Relaxed structures from a DFT study of As substituting for Si at the Σ5 (210)[001] symmetric tilt grain boundary in diamond-cubic Si

They can include metastable forms and reference structures, such as a clean host or a free molecule. Learned potentials proposed many of the starting structures, and made any amorphous part.

A periodic cell (AsSi143), relaxed in r2SCAN:
144
Lattice="8.1664 6.0868 0 -8.1664 6.0868 0 0 0 29.2771" pbc="T T T"
Si -2.722 2.888 0.002
Si 2.722 2.888 0.002
Si 0 8.974 0.004
Si -0.913 4.27 0.762
Si 4.531 4.27 0.763
Si 1.809 10.357 0.763
Si -7.693 6.155 1.11
Si -2.247 6.155 1.111
Si 3.196 6.155 1.11
Si 1.747 1.869 1.865
Si -0.975 7.957 1.868
Si 4.469 7.956 1.865
Si 0.376 3.634 2.585
Si -2.347 9.721 2.587
Si 3.098 9.721 2.586
Si -3.669 5.507 2.954
Si 1.774 5.507 2.954
Si 7.219 5.507 2.954
Si -5.024 7.312 3.651
Si 0.421 7.313 3.655
Si 5.864 7.311 3.65
Si -0.988 3.044 4.369
Si -3.71 9.131 4.372
Si 1.736 9.134 4.372
Si -2.342 4.908 4.835
Si 3.102 4.911 4.833
Si 0.378 10.996 4.835
Si -6.406 6.705 5.474
Si -0.968 6.706 5.478
Si 4.482 6.707 5.475
Si 0.404 2.427 6.15
Si -2.319 8.519 6.157
Si 3.129 8.517 6.155
Si -3.693 4.301 6.67
Si 1.749 4.293 6.663
Si -0.971 10.384 6.67
Si -5.067 6.098 7.318
Si 0.393 6.101 7.311
Si 5.824 6.096 7.315
Si -0.972 1.807 7.958
Si -3.7 7.896 7.965
Si 1.749 7.906 7.964
Si -2.329 3.66 8.482
Si 3.127 3.689 8.471
Si 0.399 9.768 8.483
Si -1.01 5.509 9.108
Si -6.406 5.491 9.16
Si 4.488 5.488 9.16
Si 0.359 1.184 9.8
Si -2.358 7.294 9.814
Si 3.102 7.277 9.786
Si 1.775 3 10.251
Si -3.72 3.058 10.267
Si -0.989 9.146 10.261
Si -5.035 4.874 10.985
As 0.409 4.868 10.984
Si 5.859 4.872 10.985
Si -3.673 6.668 11.685
Si 1.813 6.723 11.7
Si 7.221 6.666 11.689
Si -2.365 2.434 12.037
Si 3.103 2.456 12.067
Si 0.356 8.55 12.052
Si -1.027 4.193 12.818
Si 4.476 4.218 12.773
Si 1.748 10.3 12.772
Si -7.694 6.012 13.528
Si -2.255 6.035 13.53
Si 3.197 6.003 13.542
Si 1.816 1.805 13.878
Si -0.906 7.906 13.883
Si 4.524 7.905 13.873
Si 0.017 3.188 14.643
Si -2.72 9.283 14.637
Si 2.722 9.286 14.635
Si -1.81 1.813 15.386
Si -4.529 7.902 15.394
Si 0.916 7.905 15.398
Si 7.699 6.019 15.747
Si -3.189 6.02 15.752
Si 2.251 6.021 15.756
Si -4.468 4.22 16.498
Si 0.978 4.221 16.506
Si -1.747 10.308 16.499
Si -3.091 2.458 17.213
Si 2.352 2.454 17.218
Si -0.371 8.545 17.219
Si -7.217 6.672 17.592
Si -1.771 6.674 17.594
Si 3.675 6.674 17.593
Si -5.861 4.87 18.286
Si -0.418 4.87 18.29
Si 5.028 4.869 18.287
Si -1.736 3.049 19.004
Si 3.709 3.05 19.006
Si 0.988 9.138 19.006
Si -0.379 1.187 19.472
Si -3.101 7.274 19.473
Si 2.344 7.275 19.472
Si -4.483 5.478 20.113
Si 0.963 5.479 20.114
Si 6.406 5.478 20.114
Si -3.127 3.667 20.788
Si 2.318 3.667 20.79
Si -0.404 9.754 20.79
Si 0.97 1.802 21.311
Si -1.751 7.889 21.311
Si 3.692 7.889 21.312
Si -5.827 6.086 21.957
Si -0.382 6.086 21.957
Si 5.062 6.086 21.957
Si -1.752 4.283 22.602
Si 3.692 4.283 22.604
Si 0.97 10.37 22.604
Si -0.406 2.417 23.124
Si -3.128 8.504 23.124
Si 2.316 8.504 23.124
Si -4.484 6.693 23.801
Si 0.96 6.693 23.802
Si 6.404 6.693 23.802
Si -3.102 4.897 24.441
Si 2.342 4.897 24.442
Si -0.38 10.985 24.442
Si 0.984 3.034 24.909
Si -1.738 9.121 24.91
Si 3.706 9.121 24.91
Si -5.865 7.302 25.628
Si -0.421 7.302 25.628
Si 5.024 7.302 25.628
Si -7.222 5.498 26.324
Si -1.778 5.498 26.323
Si 3.667 5.498 26.324
Si -0.376 3.627 26.696
Si -3.098 9.714 26.697
Si 2.346 9.714 26.696
Si -1.751 1.864 27.416
Si -4.473 7.951 27.415
Si 0.971 7.951 27.416
Si -3.197 6.151 28.169
Si 2.247 6.151 28.169
Si 7.692 6.15 28.169
Si -4.533 4.268 28.519
Si 0.911 4.267 28.519
Si -1.811 10.354 28.52

A periodic cell (AsSi143), relaxed in r2SCAN:
144
Lattice="8.1664 6.0868 0 -8.1664 6.0868 0 0 0 29.2771" pbc="T T T"
Si -2.723 2.881 0.001
Si 2.722 2.881 0
Si 0 8.968 0
Si -0.913 4.262 0.76
Si 4.531 4.263 0.759
Si 1.81 10.349 0.76
Si -7.692 6.146 1.109
Si -2.248 6.146 1.109
Si 3.196 6.146 1.109
Si 1.748 1.861 1.863
Si -0.974 7.947 1.863
Si 4.47 7.948 1.864
Si 0.376 3.625 2.583
Si -2.347 9.712 2.582
Si 3.098 9.712 2.583
Si -3.668 5.497 2.953
Si 1.775 5.498 2.953
Si 7.22 5.498 2.953
Si -5.024 7.302 3.649
Si 0.42 7.303 3.649
Si 5.865 7.302 3.649
Si -0.985 3.036 4.368
Si -3.709 9.123 4.366
Si 1.736 9.123 4.368
Si -2.341 4.9 4.833
Si 3.102 4.901 4.833
Si 0.38 10.987 4.833
Si -6.406 6.697 5.474
Si -0.962 6.698 5.473
Si 4.483 6.697 5.474
Si -2.315 8.512 6.148
Si 0.407 2.422 6.152
Si 3.128 8.508 6.152
Si -3.693 4.288 6.669
Si 1.752 4.289 6.67
Si -0.972 10.377 6.668
Si -5.062 6.09 7.317
Si 0.385 6.093 7.314
Si 5.826 6.092 7.317
Si -0.97 1.807 7.963
Si -3.699 7.897 7.957
Si 1.751 7.896 7.964
Si -2.318 3.673 8.479
Si 3.126 3.678 8.484
Si 0.403 9.761 8.48
Si -6.408 5.487 9.156
Si -0.961 5.484 9.152
Si 4.485 5.487 9.161
Si 0.376 1.193 9.801
Si -2.333 7.287 9.781
Si 3.101 7.279 9.799
Si -3.709 3.054 10.258
Si 1.728 3.057 10.262
Si -0.986 9.151 10.263
Si -5.043 4.856 10.982
Si 0.423 4.89 10.974
Si 5.863 4.881 10.988
Si -3.727 6.701 11.598
Si 1.781 6.679 11.685
Si 7.221 6.683 11.683
Si -2.364 2.458 12.05
Si 0.37 8.54 12.041
Si 3.08 2.481 12.058
Si -0.935 4.178 12.763
Si 4.472 4.228 12.774
Si 1.734 10.308 12.78
Si -7.702 6.025 13.53
As -2.261 6.02 13.518
Si 3.195 6.024 13.531
Si 1.806 1.822 13.876
Si 4.533 7.911 13.881
Si -0.896 7.958 13.892
Si -2.733 9.299 14.645
Si 2.72 9.285 14.633
Si -0.004 3.2 14.66
Si -1.818 1.82 15.399
Si -4.549 7.927 15.393
Si 0.914 7.902 15.409
Si 2.256 6.019 15.748
Si 7.693 6.026 15.747
Si -3.231 6.05 15.818
Si -4.474 4.205 16.5
Si 0.981 4.224 16.51
Si -1.746 10.313 16.505
Si -3.093 2.454 17.227
Si 2.345 2.455 17.234
Si -0.37 8.553 17.226
Si -7.223 6.675 17.595
Si -1.757 6.681 17.61
Si 3.669 6.676 17.597
Si -5.862 4.878 18.289
Si -0.414 4.867 18.295
Si 5.025 4.874 18.29
Si -1.737 3.052 19.012
Si 3.71 3.054 19.011
Si 0.99 9.141 19.01
Si -0.381 1.189 19.476
Si -3.106 7.278 19.482
Si 2.342 7.276 19.475
Si -4.484 5.479 20.116
Si 0.962 5.481 20.119
Si 6.404 5.481 20.116
Si -3.127 3.669 20.794
Si 2.317 3.669 20.794
Si -0.403 9.759 20.792
Si 0.97 1.803 21.313
Si -1.747 7.892 21.314
Si 3.692 7.889 21.313
Si -5.828 6.087 21.959
Si -0.383 6.086 21.96
Si 5.061 6.086 21.959
Si -1.753 4.283 22.607
Si 3.692 4.283 22.606
Si 0.97 10.37 22.607
Si -0.406 2.417 23.125
Si -3.128 8.504 23.125
Si 2.316 8.504 23.125
Si -4.484 6.692 23.802
Si 0.96 6.693 23.803
Si 6.404 6.693 23.802
Si -3.103 4.896 24.444
Si 2.341 4.896 24.444
Si -0.381 10.983 24.443
Si 0.984 3.032 24.91
Si -1.737 9.119 24.91
Si 3.706 9.119 24.91
Si -5.865 7.299 25.627
Si -0.421 7.298 25.629
Si 5.023 7.299 25.628
Si -7.221 5.495 26.323
Si -1.778 5.495 26.324
Si 3.667 5.495 26.324
Si -0.377 3.623 26.695
Si -3.099 9.71 26.695
Si 2.345 9.71 26.695
Si -1.75 1.859 27.414
Si -4.472 7.946 27.414
Si 0.972 7.946 27.415
Si -3.197 6.145 28.168
Si 2.247 6.145 28.168
Si 7.692 6.146 28.168
Si -4.533 4.262 28.517
Si 0.911 4.262 28.517
Si -1.81 10.349 28.517

A periodic cell (AsSi143), relaxed in r2SCAN:
144
Lattice="8.1664 6.0868 0 -8.1664 6.0868 0 0 0 29.2771" pbc="T T T"
Si -2.726 2.883 0.002
Si 2.718 2.884 0.001
Si -0.004 8.971 0.001
Si -0.916 4.264 0.763
Si 4.528 4.265 0.762
Si 1.806 10.352 0.761
Si -7.696 6.149 1.111
Si -2.252 6.149 1.111
Si 3.192 6.148 1.113
Si 1.745 1.863 1.865
Si -0.977 7.95 1.866
Si 4.467 7.95 1.866
Si 0.371 3.627 2.586
Si -2.351 9.714 2.585
Si 3.093 9.714 2.585
Si -3.672 5.5 2.956
Si 1.772 5.499 2.96
Si 7.216 5.5 2.956
Si -5.028 7.304 3.652
Si 0.416 7.304 3.653
Si 5.86 7.303 3.653
Si -0.99 3.037 4.372
Si -3.712 9.124 4.372
Si 1.732 9.125 4.371
Si -2.347 4.901 4.836
Si 3.097 4.9 4.843
Si 0.375 10.988 4.837
Si -6.41 6.699 5.477
Si -0.966 6.698 5.479
Si 4.478 6.699 5.479
Si 0.401 2.422 6.156
Si -2.321 8.509 6.156
Si 3.123 8.509 6.155
Si -3.697 4.289 6.674
Si 1.745 4.287 6.681
Si -0.975 10.376 6.674
Si -5.066 6.091 7.319
Si 0.377 6.092 7.322
Si 5.821 6.09 7.322
Si -0.977 1.808 7.968
Si -3.697 7.893 7.969
Si 1.747 7.895 7.967
Si -2.322 3.674 8.486
Si 3.124 3.669 8.494
Si 0.4 9.76 8.485
Si -6.409 5.482 9.16
Si -0.965 5.483 9.165
Si 4.476 5.485 9.165
Si 0.373 1.186 9.801
Si -2.345 7.282 9.804
Si 3.095 7.28 9.803
Si -3.714 3.055 10.266
Si 1.719 3.054 10.273
Si -0.987 9.143 10.271
Si -5.029 4.873 10.98
Si 0.421 4.885 10.988
Si 5.858 4.869 10.985
Si -3.657 6.655 11.687
Si 1.776 6.685 11.687
Si 7.206 6.681 11.676
Si 3.143 2.464 12.012
Si -2.358 2.461 12.053
Si 0.371 8.556 12.057
Si -0.977 4.221 12.759
Si 4.47 4.238 12.787
Si 1.762 10.312 12.78
Si -7.738 5.987 13.525
Si -2.241 6.018 13.535
Si 3.185 6.028 13.532
As 1.821 1.828 13.882
Si -0.904 7.904 13.88
Si 4.53 7.908 13.878
Si -2.701 9.298 14.631
Si 2.723 9.286 14.646
Si -0.056 3.24 14.665
Si -1.826 1.813 15.403
Si -4.482 7.927 15.446
Si 0.911 7.909 15.401
Si -3.185 6.002 15.747
Si 2.255 6.029 15.75
Si 7.695 6.029 15.764
Si -4.472 4.217 16.509
Si 0.988 4.228 16.507
Si -1.743 10.309 16.508
Si -3.098 2.457 17.232
Si 2.342 2.455 17.233
Si -0.369 8.546 17.224
Si -7.216 6.67 17.603
Si -1.776 6.68 17.594
Si 3.667 6.676 17.598
Si -5.861 4.868 18.296
Si -0.423 4.87 18.286
Si 5.026 4.876 18.29
Si -1.736 3.052 19.012
Si 3.714 3.054 19.01
Si 0.985 9.139 19.013
Si -0.382 1.19 19.478
Si -3.103 7.274 19.476
Si 2.34 7.277 19.477
Si -4.483 5.48 20.12
Si 0.959 5.481 20.113
Si 6.404 5.48 20.117
Si -3.127 3.669 20.794
Si 2.315 3.67 20.789
Si -0.406 9.757 20.794
Si 0.97 1.803 21.314
Si -1.753 7.891 21.313
Si 3.691 7.89 21.313
Si -5.828 6.088 21.96
Si -0.385 6.087 21.956
Si 5.06 6.088 21.959
Si -1.754 4.285 22.607
Si 3.69 4.284 22.604
Si 0.968 10.372 22.607
Si -0.408 2.418 23.124
Si -3.131 8.505 23.124
Si 2.314 8.505 23.124
Si -4.486 6.694 23.804
Si 0.958 6.694 23.801
Si 6.402 6.694 23.803
Si -3.105 4.898 24.444
Si 2.339 4.898 24.441
Si -0.383 10.985 24.444
Si 0.983 3.034 24.909
Si -1.74 9.121 24.909
Si 3.704 9.121 24.91
Si -5.868 7.301 25.629
Si -0.423 7.301 25.627
Si 5.021 7.301 25.628
Si -7.224 5.497 26.325
Si -1.78 5.498 26.325
Si 3.664 5.497 26.324
Si -0.379 3.626 26.695
Si -3.101 9.712 26.695
Si 2.343 9.712 26.695
Si -1.753 1.862 27.415
Si -4.475 7.949 27.415
Si 0.969 7.949 27.415
Si -3.2 6.148 28.169
Si 2.244 6.148 28.17
Si 7.688 6.148 28.169
Si -4.535 4.264 28.519
Si 0.908 4.264 28.519
Si -1.814 10.351 28.519

A periodic cell (AsSi143), relaxed in r2SCAN:
144
Lattice="8.1664 6.0868 0 -8.1664 6.0868 0 0 0 29.2771" pbc="T T T"
Si -0.91 4.26 0.755
Si 4.534 4.259 0.756
Si 1.812 10.346 0.755
Si -7.69 6.143 1.104
Si -2.246 6.143 1.105
Si 3.198 6.144 1.104
Si 1.751 1.857 1.859
Si -0.971 7.944 1.86
Si 4.473 7.945 1.859
Si 0.378 3.622 2.578
Si -2.344 9.709 2.579
Si 3.1 9.709 2.578
Si 1.779 5.494 2.949
Si 7.223 5.494 2.949
Si -3.665 5.494 2.951
Si -5.021 7.298 3.645
Si 0.423 7.297 3.647
Si 5.867 7.299 3.644
Si -0.983 3.031 4.364
Si -3.705 9.118 4.365
Si 1.739 9.118 4.365
Si -2.338 4.895 4.832
Si 3.105 4.896 4.83
Si 0.383 10.983 4.83
Si -6.402 6.693 5.471
Si -0.957 6.692 5.475
Si 4.486 6.693 5.47
Si 0.409 2.417 6.148
Si -2.313 8.504 6.149
Si 3.131 8.504 6.148
Si -3.689 4.284 6.669
Si 1.755 4.284 6.667
Si -0.967 10.371 6.668
Si -5.057 6.088 7.314
Si 0.389 6.087 7.319
Si 5.83 6.087 7.313
Si -0.968 1.803 7.96
Si -3.688 7.89 7.962
Si 1.756 7.893 7.962
Si -2.313 3.669 8.482
Si 3.132 3.672 8.477
Si 0.408 9.758 8.479
Si -6.399 5.479 9.155
Si -0.96 5.478 9.163
Si 4.487 5.482 9.156
Si 0.384 1.187 9.794
Si -2.337 7.278 9.8
Si 3.104 7.276 9.8
Si -3.707 3.056 10.264
Si 1.739 3.05 10.254
Si -0.982 9.142 10.261
Si -5.024 4.875 10.983
Si 0.436 4.873 10.981
Si 5.866 4.871 10.977
Si -3.666 6.672 11.679
Si 1.777 6.682 11.681
Si 7.226 6.669 11.671
Si -2.351 2.438 12.047
Si 3.11 2.471 12.031
Si 0.374 8.55 12.048
Si -1.016 4.241 12.728
Si 4.479 4.229 12.769
Si 1.754 10.309 12.77
Si -7.702 6.014 13.521
Si -2.253 6.037 13.539
Si 3.194 6.02 13.517
Si 1.867 1.765 13.852
Si -0.904 7.914 13.874
Si 4.525 7.912 13.87
As 0.004 3.2 14.633
Si -2.715 9.295 14.629
Si 2.723 9.295 14.638
Si -1.861 1.767 15.413
Si -4.519 7.914 15.396
Si 0.91 7.914 15.393
Si -3.19 6.022 15.75
Si 2.258 6.038 15.728
Si 7.707 6.016 15.745
Si -4.472 4.23 16.497
Si 1.023 4.241 16.538
Si -1.747 10.31 16.497
Si 2.357 2.439 17.221
Si -3.104 2.472 17.236
Si -0.367 8.55 17.219
Si -7.219 6.67 17.595
Si -1.771 6.684 17.586
Si 3.674 6.674 17.588
Si -5.859 4.871 18.289
Si -0.43 4.873 18.284
Si 5.031 4.875 18.283
Si -1.733 3.05 19.013
Si 3.713 3.056 19.003
Si 0.988 9.142 19.006
Si -0.379 1.188 19.473
Si -3.099 7.277 19.467
Si 2.344 7.279 19.466
Si -4.481 5.482 20.11
Si 0.966 5.478 20.103
Si 6.405 5.479 20.112
Si -3.127 3.672 20.79
Si 2.319 3.668 20.784
Si -0.403 9.757 20.788
Si 0.973 1.803 21.308
Si -1.75 7.892 21.305
Si 3.694 7.89 21.305
Si -0.383 6.086 21.947
Si -5.825 6.087 21.953
Si 5.062 6.088 21.953
Si -1.75 4.284 22.6
Si 3.694 4.283 22.598
Si 0.972 10.371 22.6
Si -0.405 2.417 23.119
Si -3.127 8.504 23.118
Si 2.317 8.504 23.117
Si -4.482 6.693 23.797
Si 0.961 6.692 23.792
Si 6.406 6.692 23.796
Si -3.101 4.896 24.437
Si 2.342 4.896 24.435
Si -0.379 10.983 24.437
Si 0.986 3.031 24.904
Si -1.735 9.119 24.903
Si 3.709 9.118 24.902
Si -5.864 7.298 25.622
Si -0.419 7.297 25.619
Si 5.025 7.298 25.622
Si -7.22 5.494 26.318
Si -1.775 5.494 26.318
Si 3.668 5.494 26.316
Si -0.375 3.622 26.689
Si -3.097 9.709 26.689
Si 2.347 9.709 26.688
Si -1.748 1.857 27.409
Si -4.47 7.945 27.409
Si 0.974 7.944 27.407
Si -3.195 6.144 28.163
Si 2.249 6.143 28.162
Si 7.693 6.143 28.163
Si -4.531 4.259 28.512
Si 0.914 4.259 28.512
Si -1.809 10.346 28.512
Si -2.721 2.879 29.272
Si 2.724 2.879 29.273
Si 0.001 8.965 29.272

A periodic cell (AsSi143), relaxed in r2SCAN:
144
Lattice="8.1664 6.0868 0 -8.1664 6.0868 0 0 0 29.2771" pbc="T T T"
Si -2.723 2.889 0.002
Si 2.72 2.889 0
Si -0.002 8.977 0.001
Si -0.914 4.272 0.761
Si 4.529 4.271 0.761
Si 1.808 10.358 0.761
Si -7.695 6.156 1.11
Si -2.25 6.156 1.109
Si 3.193 6.155 1.112
Si 1.746 1.871 1.864
Si -0.977 7.958 1.865
Si 4.468 7.957 1.866
Si 0.375 3.636 2.585
Si -2.349 9.723 2.584
Si 3.095 9.723 2.584
Si -3.67 5.508 2.954
Si 1.774 5.508 2.958
Si 7.218 5.508 2.954
Si -5.026 7.313 3.65
Si 0.418 7.313 3.651
Si 5.863 7.312 3.651
Si -0.988 3.046 4.37
Si -3.712 9.134 4.37
Si 1.733 9.133 4.37
Si -2.345 4.911 4.835
Si 3.101 4.912 4.84
Si 0.377 10.998 4.835
Si -6.408 6.707 5.474
Si -0.965 6.708 5.476
Si 4.482 6.71 5.478
Si 0.403 2.43 6.153
Si -2.319 8.52 6.153
Si 3.124 8.519 6.153
Si -3.696 4.297 6.67
Si 1.744 4.297 6.676
Si -0.974 10.386 6.672
Si -5.065 6.1 7.315
Si 0.379 6.104 7.319
Si 5.825 6.101 7.321
Si -0.972 1.82 7.964
Si -3.698 7.902 7.96
Si 1.749 7.904 7.964
Si -2.324 3.681 8.482
Si 3.132 3.685 8.481
Si 0.402 9.769 8.48
Si -6.407 5.488 9.156
Si -0.97 5.488 9.156
Si 4.477 5.496 9.162
Si 0.366 1.183 9.804
Si -2.341 7.294 9.789
Si 3.094 7.288 9.803
Si 1.676 3.088 10.218
Si -3.71 3.062 10.264
Si -0.984 9.15 10.264
Si -5.041 4.869 10.982
Si 0.398 4.898 10.993
Si 5.861 4.873 10.972
Si -3.62 6.618 11.672
Si 1.774 6.681 11.682
Si 7.213 6.674 11.689
Si -2.358 2.457 12.049
As 3.092 2.459 12.034
Si 0.37 8.549 12.049
Si -0.984 4.218 12.767
Si 4.506 4.265 12.797
Si 1.748 10.303 12.773
Si -7.697 6.01 13.515
Si -2.239 6.019 13.546
Si 3.173 6.022 13.531
Si 1.803 1.796 13.922
Si -0.904 7.904 13.875
Si 4.532 7.896 13.875
Si -0.001 3.208 14.632
Si -2.71 9.276 14.639
Si 2.725 9.28 14.633
Si -1.807 1.816 15.388
Si -4.519 7.908 15.405
Si 0.916 7.904 15.395
Si 7.706 6.03 15.744
Si -3.19 6.018 15.755
Si 2.252 6.022 15.755
Si -4.471 4.217 16.498
Si 0.974 4.222 16.501
Si -1.739 10.315 16.498
Si -3.09 2.459 17.214
Si 2.348 2.459 17.222
Si -0.371 8.544 17.216
Si -7.215 6.672 17.594
Si -1.772 6.675 17.596
Si 3.675 6.676 17.591
Si -5.861 4.868 18.287
Si -0.419 4.869 18.289
Si 5.03 4.873 18.285
Si -1.736 3.051 19.005
Si 3.713 3.054 19.005
Si 0.985 9.138 19.005
Si -0.379 1.189 19.472
Si -3.101 7.276 19.473
Si 2.344 7.276 19.47
Si -4.483 5.479 20.113
Si 0.962 5.48 20.112
Si 6.407 5.479 20.113
Si -3.127 3.668 20.789
Si 2.319 3.669 20.788
Si -0.405 9.755 20.789
Si 0.971 1.804 21.31
Si -1.752 7.891 21.312
Si 3.691 7.89 21.311
Si -5.828 6.087 21.955
Si -0.383 6.088 21.955
Si 5.061 6.088 21.956
Si -1.753 4.284 22.602
Si 3.691 4.285 22.603
Si 0.969 10.371 22.603
Si -0.406 2.419 23.122
Si -3.129 8.505 23.124
Si 2.315 8.505 23.123
Si -4.486 6.695 23.8
Si 0.959 6.695 23.801
Si 6.404 6.696 23.801
Si -3.103 4.899 24.441
Si 2.341 4.899 24.441
Si -0.381 10.986 24.441
Si 0.983 3.036 24.908
Si -1.739 9.123 24.909
Si 3.706 9.123 24.908
Si -5.866 7.303 25.627
Si -0.422 7.304 25.627
Si 5.023 7.304 25.627
Si -7.223 5.5 26.323
Si -1.779 5.5 26.322
Si 3.665 5.5 26.323
Si -0.378 3.629 26.694
Si -3.1 9.716 26.694
Si 2.345 9.715 26.694
Si -1.752 1.866 27.415
Si -4.474 7.952 27.414
Si 0.97 7.953 27.415
Si -3.198 6.152 28.167
Si 2.245 6.152 28.169
Si 7.69 6.152 28.168
Si -4.534 4.269 28.518
Si 0.909 4.269 28.517
Si -1.813 10.356 28.518
